ScNaSSe (R3m)

ScNaSSe was derived from ScAgSSe (R3m; itself a constructed crystal) by replacing Ag by Na.

r2SCAN: meta-GGA DFT (VASP), gave the structure
HSE06: hybrid DFT (VASP), at the r2SCAN geometry
PBEsol: plane-wave DFT (Quantum ESPRESSO), relaxed for itself
PET-MAD-S 1.6: machine-learned potential, relaxed for itself

Computing times, on virtual CPUs of a shared Intel Xeon server
Method | k-points | One run
r2SCAN (VASP) | 9×9×9 | not given
PBEsol (Quantum ESPRESSO) | 9×9×9 | 3.3 min on 2 CPUs
HSE06 (VASP) | 5×5×5 | not given
DD-r2SCANH (VASP) | 5×5×5 | not given
PET-MAD-S 1.6 | n/a | under 1 s on 1 CPU
One run is the wall time to compute the 4-atom cell from scratch, at fixed geometry with those k-points, plus any analysis of its bands, orbitals and charges, which differs between methods. One run of DD-r2SCANH (VASP) leaves out the run for its permittivity.

A machine-learned potential finds that this structure, once disturbed, distorts and gains at least 59 meV per atom. The formation energy's elemental references include the S8 molecule.

Trigonal, R3m (No. 160, hexagonal axes), with a = 3.873 Å, c = 22.149 Å
S 3a (0, 0, 0.1211)
Sc 3a (0, 0, 0.8454)
Se 3a (0, 0, 0.5857)
Na 3a (0, 0, 0.0007)

Na has 1 S at 2.67 and 3 Se at 2.88 Å; Sc has 3 S at 2.57 and 3 Se at 2.77 Å.

At 0 K, PBEsol in the program VASP finds it unstable against strain, though GAM in the program VASP finds no imaginary vibration at the zone centre.

Property | Method and value
Band gap (eV) | r2SCAN gives 1.96, HSE06 gives 2.60, PBEsol gives 1.47
Formation energy (eV/atom) | r2SCAN gives −1.835, PBEsol gives −1.600, PET-MAD-S 1.6 gives −1.848
Volume per atom (Å³) | r2SCAN gives 23.97, PBEsol gives 23.35, PET-MAD-S 1.6 gives 24.02
Harmonic-mean electron mass (m_e) | r2SCAN gives 0.972, PBEsol gives 0.902
Highest TO phonon at Γ (cm⁻¹) | PET-MAD-S 1.6 gives 329

In r2SCAN the gap is indirect; the valence edge is mainly Se p and S p; the conduction edge is mainly Sc d.